Relaxed point defects in TiSi11N16 (Pm)

Each is one defect in a periodic cell, named by the atoms that it adds and removes. Nearby atoms may have rearranged, and its site needn't be the most stable one. Unless it was free, the lattice is the bulk crystal's, which may come from another functional.

N in place of one Ti atom (N65Si44Ti3, charge +2, atomic moments summing to 0.7 μB), loosely relaxed in r2SCAN:
112
Lattice="3.84 5.8509 -6.6107 3.84 -5.8509 -6.6107 -11.6 0 -6.6107" pbc="T T T"
Si -3.687 -0.001 -17.238
N -3.753 0 -15.506
N -0.965 0 -15.43
N 3.813 0.001 -15.404
N -6.66 -1.156 -14.857
N -6.658 1.155 -14.858
Ti -5.497 -2.795 -14.834
Ti -5.497 2.795 -14.833
Si 2.22 -0.001 -14.724
Si -2.377 -2.923 -14.427
Si -2.384 0 -14.437
Si -2.378 2.923 -14.427
N -6.304 -0.001 -14.303
Si 5.182 0 -14.349
N -2.406 -1.461 -13.483
N -2.406 1.462 -13.483
N -5.506 -0.001 -13.182
N -5.243 -2.951 -12.987
N 2.402 -0.001 -12.983
N -5.242 2.949 -12.987
Si -5.281 -1.508 -12.087
Si -5.281 1.506 -12.087
Si -5.232 -4.409 -12.043
Si 2.4 -1.468 -12.045
Si 2.4 1.465 -12.045
Si -5.232 4.407 -12.043
Si -2.234 -4.387 -11.737
Si -2.244 -1.456 -11.748
Si 5.41 -1.451 -11.663
Si 5.41 1.45 -11.663
Si -2.244 1.455 -11.749
Si -2.234 4.386 -11.736
N -1.417 -2.914 -11.268
N -1.413 0 -11.27
N -1.417 2.913 -11.268
N -6.73 -4.387 -11.157
N -6.752 -1.46 -11.181
N 6.26 0 -11.213
N -6.752 1.458 -11.182
N -6.73 4.386 -11.158
N -3.878 -1.411 -11.097
N -3.878 1.408 -11.097
N -3.827 -4.379 -11.036
N 0.996 -1.462 -11.011
N 3.808 -1.456 -10.965
N 0.996 1.461 -11.011
N 3.808 1.453 -10.965
N -3.827 4.376 -11.036
Si -7.513 -2.937 -10.632
Si -7.53 -0.001 -10.618
Si -7.513 2.936 -10.633
Si 0.167 -2.922 -10.527
Si 0.167 0 -10.521
Si 0.167 2.921 -10.527
Si -4.01 -4.391 -9.312
Si -4.044 -1.459 -9.343
Si 3.419 -1.408 -9.292
Si 3.419 1.407 -9.292
Si -4.044 1.458 -9.343
Si -4.01 4.39 -9.312
N -7.57 -2.992 -8.908
N -7.575 0.001 -8.905
N -7.569 2.993 -8.908
N -4.827 -2.926 -8.847
N -0.037 -2.916 -8.797
N 2.739 -2.9 -8.763
N -4.838 0 -8.845
N -0.087 0.001 -8.795
N 2.581 0 -8.824
N -4.827 2.925 -8.847
N -0.037 2.917 -8.796
N 2.739 2.899 -8.762
N -10.325 -1.559 -8.68
N -10.325 1.559 -8.681
N -2.444 -4.393 -8.579
N -2.476 -1.473 -8.61
N -2.476 1.472 -8.61
N -2.444 4.392 -8.579
Ti -9.352 0 -8.238
Si -1.637 -2.926 -8.127
Si -1.679 -0.001 -8.137
Si -1.636 2.925 -8.127
Si -6.232 0 -7.814
Si 1.323 -2.92 -7.729
Si 1.247 0 -7.71
Si 1.323 2.92 -7.729
N -6.23 -1.466 -6.867
N -6.23 1.467 -6.868
N 1.381 -4.383 -6.779
N 1.376 -1.462 -6.764
N 1.376 1.462 -6.764
N 1.381 4.384 -6.779
N -1.464 -2.928 -6.389
N -9.075 -0.001 -6.362
N -1.494 -0.001 -6.403
N -1.464 2.926 -6.389
Si -1.466 -1.462 -5.452
Si -1.466 1.46 -5.452
Si 1.541 -1.468 -5.027
Si 1.541 1.467 -5.027
N -5.245 0 -4.66
N 2.399 -2.941 -4.532
N 2.398 0 -4.55
N 2.399 2.94 -4.532
N -2.856 -1.467 -4.405
N -0.075 -1.466 -4.407
N -2.856 1.466 -4.405
N -0.076 1.463 -4.407
Si -3.67 0 -3.913
Si -0.332 -1.478 -2.701
Si -0.332 1.477 -2.701
N -1.089 0 -2.156

N in place of one Ti atom (N65Si44Ti3, charge -2, atomic moments summing to 0.7 μB), loosely relaxed in r2SCAN:
112
Lattice="3.84 5.8509 -6.6107 3.84 -5.8509 -6.6107 -11.6 0 -6.6107" pbc="T T T"
Si -3.779 0.013 -17.065
N -1.029 -0.014 -15.391
N 3.79 -0.005 -15.406
N -6.543 -1.442 -15.239
N -3.859 0.005 -15.237
Ti -5.519 2.623 -14.888
Ti -5.584 -2.84 -14.819
Si 2.189 -0.019 -14.772
Si -2.443 -2.944 -14.396
N -4.872 0.561 -14.381
Si -2.433 2.93 -14.405
Si -2.376 -0.016 -14.312
Si 5.18 0.024 -14.32
N -2.372 -1.494 -13.407
N -2.367 1.478 -13.415
N 2.254 -0.034 -13.052
N -5.034 0.067 -13.056
N -5.269 -2.956 -12.906
N -5.335 2.935 -12.914
Si 2.263 1.451 -12.161
Si -5.226 -1.464 -12.12
Si 2.374 -1.466 -12.062
Si -5.294 -4.4 -11.993
Si -5.242 1.508 -12.018
Si -5.326 4.388 -12.005
Si -2.275 -4.401 -11.693
Si -2.262 -1.481 -11.676
Si 5.4 -1.459 -11.656
Si -2.263 1.467 -11.679
Si -2.295 4.388 -11.699
Si 5.335 1.478 -11.371
N -1.436 -2.945 -11.214
N -6.695 -1.408 -11.173
N -1.445 -0.009 -11.231
N 6.276 -0.03 -11.23
N 3.601 1.443 -11.167
N -1.452 2.938 -11.223
N -6.725 1.457 -11.119
N 0.897 1.459 -11.077
N -6.74 -4.408 -11.013
N -3.865 -4.402 -10.992
N 0.953 -1.47 -11.041
N 3.766 -1.465 -11.042
N -3.867 -1.446 -11.024
N -3.854 1.465 -10.98
N -6.75 4.427 -10.984
N -3.887 4.379 -11.004
Si -7.502 -2.886 -10.632
Si -7.521 0.009 -10.595
Si -7.528 2.926 -10.561
Si 0.17 -2.937 -10.511
Si 0.147 -0.01 -10.531
Si 0.143 2.927 -10.529
Si 3.451 1.449 -9.452
N 5.126 1.566 -9.397
Si -4.061 -4.393 -9.286
Si -4.06 -1.459 -9.306
Si 3.541 -1.461 -9.295
Si -4.047 1.454 -9.265
Si -4.063 4.367 -9.292
N -7.581 -2.902 -8.908
N -7.594 -0.016 -8.891
N -7.583 2.919 -8.868
N -4.834 -2.923 -8.779
N -0.059 -2.937 -8.793
N 2.654 -2.936 -8.848
N -4.841 -0.005 -8.771
N -0.059 0.002 -8.809
N 2.683 0.013 -8.84
N -4.834 2.91 -8.759
N -0.061 2.921 -8.804
N 2.678 2.899 -8.832
N -10.4 1.435 -8.657
N -2.476 -4.402 -8.599
N -10.37 -1.546 -8.6
N -2.465 -1.458 -8.631
N -2.464 1.453 -8.575
N -2.471 4.371 -8.619
Si -1.658 -2.925 -8.163
Ti -9.397 -0.053 -8.173
Si -1.645 -0.01 -8.133
Si -1.65 2.919 -8.13
Si -6.286 -0.007 -7.794
Si 1.336 -0.001 -7.771
Si 1.329 2.926 -7.757
Si 1.334 -2.962 -7.719
N -6.265 -1.465 -6.826
N 1.356 -1.452 -6.816
N -6.258 1.447 -6.819
N 1.362 1.46 -6.803
N 1.368 4.377 -6.794
N 1.368 -4.391 -6.735
N -1.579 -2.912 -6.441
N -1.499 -0.015 -6.402
N -1.506 2.919 -6.402
N -9.135 -0.004 -6.282
Si -1.457 -1.481 -5.454
Si -1.463 1.454 -5.461
Si 1.578 -1.458 -5.088
Si 1.554 1.464 -5.062
N 2.489 -2.867 -4.688
N -5.277 -0.012 -4.62
N 2.423 0.01 -4.608
N 2.425 2.914 -4.6
N -2.873 -1.472 -4.426
N -0.051 -1.488 -4.431
N -2.876 1.451 -4.435
N -0.073 1.451 -4.435
Si -3.675 -0.01 -3.908
Si -0.314 -1.494 -2.698
Si -0.36 1.454 -2.712
N -1.164 -0.024 -2.224

N in place of one Ti atom (N65Si44Ti3, charge -4, atomic moments summing to 0.7 μB), loosely relaxed in r2SCAN:
112
Lattice="3.84 5.8509 -6.6107 3.84 -5.8509 -6.6107 -11.6 0 -6.6107" pbc="T T T"
Si -3.69 0.03 -17.121
N -5.802 -1.452 -16.185
N -3.734 0.05 -15.49
N 3.81 0.009 -15.407
N -0.957 0.001 -15.304
Ti -5.485 -2.717 -14.751
Ti -5.545 2.718 -14.761
Si 2.212 0.009 -14.746
Si -2.429 -2.927 -14.382
Si -2.529 0.005 -14.408
Si -2.456 2.912 -14.388
Si 5.191 -0.004 -14.322
N -2.403 -1.473 -13.42
N -2.397 1.474 -13.412
N 2.33 0.014 -13.019
N -5.193 -2.9 -12.859
N -5.157 -0.014 -12.887
N -5.239 2.904 -12.862
Si 2.381 -1.451 -12.089
Si 2.389 1.469 -12.063
Si -5.252 -4.363 -11.99
Si -5.23 -1.395 -12.02
Si -5.239 1.385 -12.041
Si -5.273 4.366 -11.989
Si -2.27 -4.391 -11.682
Si -2.28 -1.461 -11.7
Si -2.275 1.468 -11.696
Si 5.426 1.481 -11.679
Si -2.274 4.388 -11.683
Si 5.467 -1.431 -11.448
N 6.374 0.092 -11.414
N -1.42 -2.928 -11.242
N -1.428 0.001 -11.242
N -1.418 2.934 -11.224
N -6.714 -4.362 -11.104
N -6.72 -1.462 -11.081
N -6.695 1.441 -11.063
N 0.96 1.471 -11.052
N 3.775 1.475 -11.056
N -6.737 4.392 -11.085
N -3.838 -4.403 -10.958
N 0.965 -1.455 -11.047
N 3.728 -1.444 -11.045
N -3.826 1.489 -10.957
N -3.847 4.399 -10.962
N -3.823 -1.487 -10.941
Si -7.5 -2.921 -10.57
Si -7.494 -0.004 -10.576
Si -7.49 2.908 -10.579
Si 0.157 -2.918 -10.537
Si 0.148 0.01 -10.535
Si 0.167 2.932 -10.519
Si 3.319 -1.411 -9.373
Si -4.055 -1.467 -9.26
Si -4.051 1.472 -9.272
Si 3.514 1.478 -9.318
Si -4.055 -4.398 -9.244
Si -4.049 4.404 -9.246
N -7.588 -2.903 -8.875
N 2.612 -2.921 -8.861
N -7.604 -0.021 -8.858
N 2.548 0.052 -8.905
N -7.546 2.835 -8.87
N -0.079 -2.897 -8.815
N -0.1 0.001 -8.812
N -0.052 2.93 -8.797
N 2.647 2.954 -8.846
N -4.826 -2.928 -8.732
N -4.835 0.004 -8.746
N 5.015 1.417 -8.678
N -4.806 2.932 -8.725
N -2.445 -4.377 -8.574
N -10.361 -1.494 -8.606
N 4.835 -1.379 -8.625
N -10.356 1.557 -8.604
N -2.438 4.392 -8.577
N -2.482 -1.454 -8.527
N -2.469 1.466 -8.545
Si -1.655 -2.912 -8.119
Ti -9.377 0.012 -8.143
Si -1.667 0.006 -8.108
Si -1.639 2.926 -8.127
Si 1.29 -2.916 -7.759
Si -6.282 -0.003 -7.771
Si 1.273 0.029 -7.768
Si 1.33 2.969 -7.723
N 1.324 -4.352 -6.814
N -6.251 -1.462 -6.806
N 1.349 -1.441 -6.811
N -6.24 1.452 -6.8
N 1.32 1.466 -6.814
N 1.348 4.403 -6.745
N -1.486 -2.912 -6.391
N -1.471 0.009 -6.378
N -1.496 2.925 -6.396
N -9.069 0.002 -6.271
Si -1.438 -1.456 -5.434
Si -1.428 1.475 -5.434
Si 1.58 -1.453 -5.06
Si 1.604 1.47 -5.089
N 2.533 2.864 -4.771
N 2.439 -2.899 -4.629
N -5.254 0 -4.612
N 2.434 0.001 -4.608
N -2.86 -1.455 -4.424
N -0.047 -1.448 -4.41
N -2.858 1.47 -4.424
N -0.03 1.483 -4.411
Si -3.666 0.006 -3.908
Si -0.31 -1.463 -2.677
Si -0.307 1.498 -2.684
N -1.128 0.022 -2.196

N in place of one Si atom (N65Si43Ti4, charge +1), loosely relaxed in r2SCAN:
112
Lattice="3.84 5.8509 -6.6107 3.84 -5.8509 -6.6107 -11.6 0 -6.6107" pbc="T T T"
N -3.222 -0.001 -16.999
N -3.582 -0.001 -15.691
N -3.801 -2.871 -15.435
N -0.923 -0.002 -15.365
N 3.801 -0.001 -15.417
N -3.8 2.87 -15.434
Ti -5.483 -0.002 -15.034
Ti -5.592 -2.924 -14.737
Si 2.217 -0.002 -14.742
Ti -5.591 2.921 -14.736
Si -2.42 -2.921 -14.393
Si -2.328 -0.002 -14.393
Si 5.172 -0.001 -14.359
Si -2.419 2.918 -14.392
N -2.431 -1.453 -13.453
N -2.432 1.449 -13.453
N -5.274 -0.003 -13.012
N 2.355 -0.003 -13.015
N -5.38 -2.979 -12.837
N -5.378 2.972 -12.838
Si 2.362 -1.471 -12.083
Si 2.362 1.466 -12.083
Si -5.194 -4.447 -12.002
Si -5.285 -1.451 -12.025
Si -5.286 1.445 -12.025
Si -5.195 4.44 -12.002
Si -2.23 -4.39 -11.71
Si -2.268 -1.46 -11.703
Si -2.268 1.456 -11.703
Si -2.23 4.385 -11.71
Si 5.373 -1.43 -11.644
Si 5.372 1.426 -11.644
N -1.418 -2.921 -11.259
N -1.431 -0.002 -11.255
N -1.419 2.916 -11.259
N -6.744 -1.5 -11.063
N -6.745 1.496 -11.063
N -3.818 -4.404 -10.989
N -3.866 -1.465 -11.021
N 0.963 -1.462 -11.047
N 3.739 -1.505 -11.041
N 6.079 -0.002 -11.008
N -3.866 1.457 -11.021
N 0.963 1.458 -11.047
N 3.739 1.499 -11.04
N -3.818 4.397 -10.989
N -6.654 -4.629 -10.93
N -6.655 4.623 -10.931
Si -7.53 -0.002 -10.576
Si -7.561 -2.979 -10.523
Si 0.173 -2.925 -10.532
Si 0.159 -0.002 -10.534
Si 0.172 2.921 -10.532
Si -7.56 2.978 -10.525
Si -4.004 -4.382 -9.27
Si -4.049 -1.464 -9.298
Si 3.437 -1.467 -9.348
Si -4.049 1.46 -9.298
Si 3.438 1.463 -9.346
Si -4.004 4.377 -9.27
N -7.597 -0.001 -8.866
N 2.647 -0.002 -8.857
N -4.85 -2.935 -8.798
N -0.046 -2.923 -8.806
N 2.667 -2.937 -8.838
N -4.842 -0.002 -8.789
N -0.064 -0.001 -8.808
N -4.85 2.931 -8.798
N -0.045 2.921 -8.806
N 2.667 2.933 -8.838
N -2.435 -4.385 -8.585
N -2.47 -1.467 -8.599
N 5.002 -1.452 -8.626
N 5.002 1.448 -8.625
N -2.47 1.463 -8.599
N -2.435 4.38 -8.586
Ti -9.38 -0.003 -8.225
Si -1.633 -2.918 -8.138
Si -1.655 -0.002 -8.142
Si -1.632 2.914 -8.138
Si -6.258 -0.002 -7.787
Si 1.311 -0.001 -7.757
Si 1.326 -2.936 -7.746
Si 1.325 2.934 -7.746
N 1.395 -4.398 -6.787
N -6.265 -1.469 -6.834
N 1.396 -1.466 -6.801
N -6.266 1.467 -6.835
N 1.396 1.464 -6.801
N 1.395 4.396 -6.786
N -1.489 -2.924 -6.414
N -1.488 -0.003 -6.414
N -1.489 2.918 -6.414
N -9.076 -0.004 -6.338
Si -1.453 -1.466 -5.474
Si -1.454 1.46 -5.474
Si 1.576 -1.475 -5.068
Si 1.575 1.471 -5.068
N -5.238 -0.002 -4.653
N 2.437 -2.964 -4.598
N 2.421 -0.002 -4.576
N 2.437 2.959 -4.598
N -2.851 -1.469 -4.427
N -0.053 -1.467 -4.446
N -2.852 1.464 -4.427
N -0.053 1.46 -4.446
Si -3.652 -0.002 -3.919
Si -0.382 -1.465 -2.752
Si -0.382 1.461 -2.751
N -1.165 -0.002 -2.239
N 1.194 -1.474 -2.067
N 1.194 1.47 -2.067

N in place of one Si atom (N65Si43Ti4, charge -1), loosely relaxed in r2SCAN:
112
Lattice="3.84 5.8509 -6.6107 3.84 -5.8509 -6.6107 -11.6 0 -6.6107" pbc="T T T"
N -2.765 0.004 -16.918
N -3.43 0.001 -15.702
N 3.799 -0.001 -15.401
Ti -5.39 -0.001 -15.323
N -0.805 -0.003 -15.203
Ti -5.558 -2.917 -14.777
Ti -5.558 2.915 -14.777
Si 2.209 -0.003 -14.733
Si -2.429 -2.915 -14.403
Si -2.303 -0.002 -14.366
Si -2.429 2.911 -14.402
Si 5.166 -0.001 -14.335
N -2.417 -1.468 -13.432
N -2.417 1.464 -13.431
N -5.228 -0.003 -13.089
N 2.325 -0.003 -13.005
N -5.301 -2.958 -12.895
N -5.299 2.951 -12.896
Si 2.34 -1.474 -12.069
Si -5.283 -1.426 -12.091
Si -5.282 1.42 -12.091
Si 2.34 1.468 -12.068
Si -5.241 -4.416 -11.99
Si -5.241 4.41 -11.99
Si -2.262 -4.392 -11.703
Si -2.285 -1.467 -11.696
Si -2.285 1.462 -11.696
Si -2.262 4.387 -11.703
Si 5.353 -1.424 -11.605
Si 5.352 1.421 -11.605
N -1.435 -2.928 -11.237
N -1.449 -0.003 -11.239
N -1.435 2.923 -11.237
N -6.736 -4.537 -11.095
N -6.762 -1.496 -11.133
N -6.762 1.491 -11.133
N -6.736 4.53 -11.098
N -3.838 -4.405 -10.971
N -3.882 -1.46 -11.023
N 0.936 -1.463 -11.039
N 3.698 -1.522 -11.03
N 6.014 -0.001 -10.957
N -3.882 1.453 -11.023
N 0.936 1.458 -11.039
N 3.697 1.517 -11.03
N -3.838 4.397 -10.971
Si -7.551 -3.023 -10.601
Si -7.531 -0.002 -10.613
Si -7.551 3.02 -10.602
Si 0.152 -2.927 -10.518
Si 0.136 -0.002 -10.525
Si 0.151 2.922 -10.518
Si -4.061 -1.469 -9.306
Si 3.45 -1.468 -9.329
Si -4.061 1.463 -9.305
Si 3.45 1.465 -9.329
Si -3.998 -4.392 -9.249
Si -3.998 4.386 -9.25
N -7.616 -2.985 -8.876
N -7.59 -0.002 -8.894
N -7.616 2.982 -8.876
N -4.832 -2.938 -8.772
N -0.043 -2.915 -8.789
N 2.672 -2.936 -8.802
N -4.841 -0.003 -8.783
N -0.072 -0.001 -8.795
N 2.653 -0.001 -8.825
N -4.832 2.932 -8.772
N -0.043 2.913 -8.789
N 2.672 2.933 -8.802
N -10.407 -1.458 -8.652
N 5.032 -1.46 -8.675
N -10.406 1.457 -8.653
N 5.032 1.458 -8.675
N -2.407 -4.375 -8.597
N -2.473 -1.465 -8.601
N -2.472 1.46 -8.601
N -2.407 4.37 -8.597
Ti -9.361 -0.001 -8.184
Si -1.634 -2.913 -8.132
Si -1.666 -0.002 -8.134
Si -1.634 2.908 -8.132
Si -6.271 -0.002 -7.792
Si 1.324 -2.937 -7.722
Si 1.306 -0.001 -7.742
Si 1.324 2.935 -7.721
N 1.373 -4.4 -6.761
N -6.266 -1.47 -6.834
N 1.367 -1.463 -6.783
N -6.266 1.467 -6.835
N 1.367 1.461 -6.783
N 1.373 4.398 -6.761
N -1.516 -2.918 -6.403
N -1.512 -0.003 -6.401
N -1.516 2.912 -6.403
N -9.015 -0.003 -6.323
Si -1.472 -1.465 -5.454
Si -1.472 1.459 -5.453
Si 1.552 -1.473 -5.043
Si 1.552 1.47 -5.043
N 2.387 -2.943 -4.575
N -5.251 -0.002 -4.649
N 2.397 -0.002 -4.577
N 2.387 2.94 -4.576
N -2.872 -1.469 -4.412
N -0.08 -1.455 -4.423
N -0.08 1.45 -4.424
N -2.872 1.464 -4.412
Si -3.675 -0.002 -3.906
Si -0.374 -1.461 -2.718
Si -0.374 1.458 -2.718
N -1.173 -0.001 -2.212

N in place of one Si atom (N65Si43Ti4, charge -3), loosely relaxed in r2SCAN:
112
Lattice="3.84 5.8509 -6.6107 3.84 -5.8509 -6.6107 -11.6 0 -6.6107" pbc="T T T"
N -2.383 -0.997 -16.389
Ti -5.248 0.024 -15.673
N -3.324 -0.33 -15.631
N 3.775 0.008 -15.414
N -0.766 0.119 -15.012
Ti -5.499 -2.814 -14.768
Si 2.149 -0.001 -14.774
Ti -5.561 2.915 -14.807
Si -2.441 -2.946 -14.379
Si 5.151 0.021 -14.362
Si -2.465 2.925 -14.386
Si -2.305 0.003 -14.244
N -2.382 -1.501 -13.376
N -2.486 1.492 -13.39
N -5.157 0.004 -13.067
N 2.312 0.016 -13.032
N -5.164 -2.905 -12.931
N -5.297 2.923 -12.934
Si 2.332 -1.454 -12.098
Si -5.258 -1.393 -12.099
Si -5.284 1.394 -12.109
Si 2.341 1.481 -12.087
Si -5.312 -4.358 -11.953
Si -5.274 4.38 -12.025
Si -2.304 -4.396 -11.665
Si -2.3 -1.477 -11.656
Si 5.361 -1.441 -11.652
Si -2.331 1.478 -11.66
Si -2.316 4.395 -11.664
Si 5.369 1.466 -11.645
N -1.448 -2.935 -11.202
N -6.757 -1.442 -11.157
N -1.466 0.012 -11.23
N -6.784 1.395 -11.179
N -1.461 2.932 -11.226
N -6.705 -4.285 -11.123
N 3.703 -1.504 -11.073
N 0.928 -1.448 -11.062
N 6.043 0.007 -11.074
N 0.928 1.478 -11.061
N 3.707 1.522 -11.057
N -3.883 -1.451 -10.971
N -3.913 1.477 -10.98
N -6.643 4.229 -10.976
N -3.894 4.409 -10.977
N -3.866 -4.401 -10.936
Si -7.497 -2.962 -10.64
Si -7.543 -0.034 -10.611
Si -7.55 2.83 -10.595
Si 0.146 -2.915 -10.53
Si 0.129 0.015 -10.547
Si 0.13 2.938 -10.534
Si 3.5 -1.434 -9.358
Si -4.067 -1.445 -9.265
Si -4.069 1.474 -9.263
Si 3.489 1.482 -9.34
Si -4.276 4.466 -9.274
Si -4.022 -4.345 -9.211
N -7.621 -2.985 -8.884
N -7.607 -0.048 -8.887
N -7.59 2.796 -8.881
N -0.023 -2.889 -8.801
N 2.694 -2.893 -8.823
N 5.092 -1.387 -8.788
N -0.057 0.015 -8.815
N 2.668 0.018 -8.85
N -0.072 2.944 -8.808
N 2.661 2.945 -8.833
N -4.826 -2.891 -8.696
N -4.843 0.008 -8.729
N 5.057 1.46 -8.706
N -4.804 2.89 -8.667
N -2.39 -4.333 -8.627
N -2.453 -1.44 -8.598
N -10.392 1.524 -8.64
N -2.455 1.465 -8.619
N -2.503 4.402 -8.641
Ti -9.379 0.04 -8.155
Si -1.695 2.963 -8.172
Si -1.619 -2.893 -8.147
Si -1.65 0.022 -8.146
Si -6.299 -0.006 -7.766
Si 1.324 0.014 -7.771
Si 1.306 2.944 -7.759
Si 1.347 -2.904 -7.747
N 1.375 -4.37 -6.795
N -6.307 -1.466 -6.801
N 1.369 -1.439 -6.798
N -6.29 1.444 -6.79
N 1.355 1.471 -6.809
N 1.368 4.406 -6.801
N -1.511 -2.9 -6.414
N -1.507 0.016 -6.411
N -1.535 2.932 -6.429
N -9.097 0.008 -6.293
Si -1.482 -1.447 -5.464
Si -1.48 1.482 -5.469
Si 1.539 1.468 -5.066
Si 1.54 -1.458 -5.049
N 2.375 -2.905 -4.582
N -5.277 -0.004 -4.629
N 2.373 0.007 -4.581
N 2.399 2.92 -4.624
N -2.889 -1.454 -4.435
N -0.096 -1.437 -4.434
N -2.884 1.473 -4.43
N -0.088 1.472 -4.437
Si -3.698 0.009 -3.917
Si -0.374 -1.437 -2.722
Si -0.341 1.492 -2.714
N -1.183 0.032 -2.234
N 1.173 -1.425 -2.033

N in place of one Si atom (N65Si43Ti4, charge -2, atomic moments summing to 0.7 μB), loosely relaxed in r2SCAN:
112
Lattice="3.84 5.8509 -6.6107 3.84 -5.8509 -6.6107 -11.6 0 -6.6107" pbc="T T T"
N -2.427 -0.888 -16.467
N -3.304 -0.302 -15.648
Ti -5.309 0 -15.614
N 3.784 0.009 -15.413
N -0.744 0.103 -15.034
Ti -5.548 -2.868 -14.752
Si 2.169 0.011 -14.767
Ti -5.555 2.901 -14.813
Si -2.455 -2.936 -14.368
Si 5.156 0.014 -14.357
Si -2.455 2.925 -14.39
Si -2.265 0.008 -14.247
N -2.392 -1.488 -13.381
N -2.471 1.49 -13.398
N -5.175 0.002 -13.082
N 2.316 0.016 -13.03
N -5.173 -2.909 -12.933
N -5.304 2.922 -12.935
Si 2.331 -1.454 -12.096
Si -5.261 -1.394 -12.098
Si -5.285 1.393 -12.111
Si 2.343 1.483 -12.089
Si -5.311 -4.364 -11.951
Si -5.256 4.37 -12.023
Si -2.299 -4.391 -11.669
Si -2.298 -1.471 -11.654
Si -2.324 1.48 -11.663
Si -2.299 4.398 -11.675
Si 5.355 -1.444 -11.646
Si 5.374 1.46 -11.633
N -1.447 -2.93 -11.207
N -6.754 -1.433 -11.151
N -1.464 0.015 -11.233
N -6.779 1.417 -11.16
N -1.456 2.934 -11.229
N -6.711 -4.282 -11.133
N 3.701 -1.507 -11.065
N 0.929 -1.447 -11.06
N 0.933 1.477 -11.06
N 3.71 1.515 -11.056
N -3.886 -1.446 -10.98
N 6.037 -0.004 -11.028
N -3.913 1.479 -10.992
N -6.668 4.262 -10.98
N -3.88 4.407 -10.974
N -3.864 -4.402 -10.941
Si -7.498 -2.957 -10.644
Si -7.546 -0.024 -10.609
Si -7.577 2.842 -10.59
Si 0.148 -2.914 -10.528
Si 0.131 0.016 -10.545
Si 0.138 2.939 -10.536
Si 3.476 -1.447 -9.357
Si -4.067 -1.439 -9.271
Si -4.079 1.487 -9.274
Si 3.474 1.471 -9.348
Si -4.167 4.46 -9.259
Si -4.008 -4.339 -9.217
N -7.619 -2.994 -8.883
N -7.613 -0.031 -8.883
N -7.629 2.859 -8.869
N -0.021 -2.888 -8.799
N 2.693 -2.908 -8.818
N 5.075 -1.401 -8.762
N -0.064 0.02 -8.814
N 2.663 0.008 -8.846
N -0.061 2.941 -8.808
N 2.671 2.934 -8.824
N -4.824 -2.891 -8.705
N -4.849 0.018 -8.739
N 5.062 1.432 -8.727
N -4.841 2.925 -8.705
N -2.383 -4.33 -8.631
N -2.457 -1.437 -8.603
N -10.406 1.487 -8.639
N -2.47 1.476 -8.615
N -2.472 4.399 -8.635
Si -1.674 2.952 -8.165
Si -1.617 -2.886 -8.147
Ti -9.383 0.013 -8.148
Si -1.658 0.026 -8.147
Si -6.298 -0.001 -7.771
Si 1.315 0.008 -7.766
Si 1.313 2.938 -7.752
Si 1.344 -2.914 -7.739
N 1.386 -4.381 -6.784
N -6.306 -1.464 -6.81
N 1.371 -1.446 -6.796
N -6.294 1.453 -6.799
N 1.357 1.467 -6.806
N 1.375 4.403 -6.792
N -1.508 -2.898 -6.416
N -1.509 0.018 -6.413
N -1.527 2.933 -6.426
N -9.099 -0.003 -6.285
Si -1.479 -1.445 -5.466
Si -1.481 1.48 -5.469
Si 1.535 1.461 -5.066
Si 1.542 -1.462 -5.049
N 2.378 -2.908 -4.572
N -5.273 0.001 -4.635
N 2.376 0.005 -4.581
N 2.387 2.918 -4.616
N -2.885 -1.453 -4.434
N -0.093 -1.441 -4.435
N -2.882 1.476 -4.429
N -0.089 1.467 -4.436
Si -3.692 0.01 -3.917
Si -0.373 -1.449 -2.726
Si -0.357 1.475 -2.721
N -1.182 0.015 -2.233
N 1.181 -1.448 -2.037
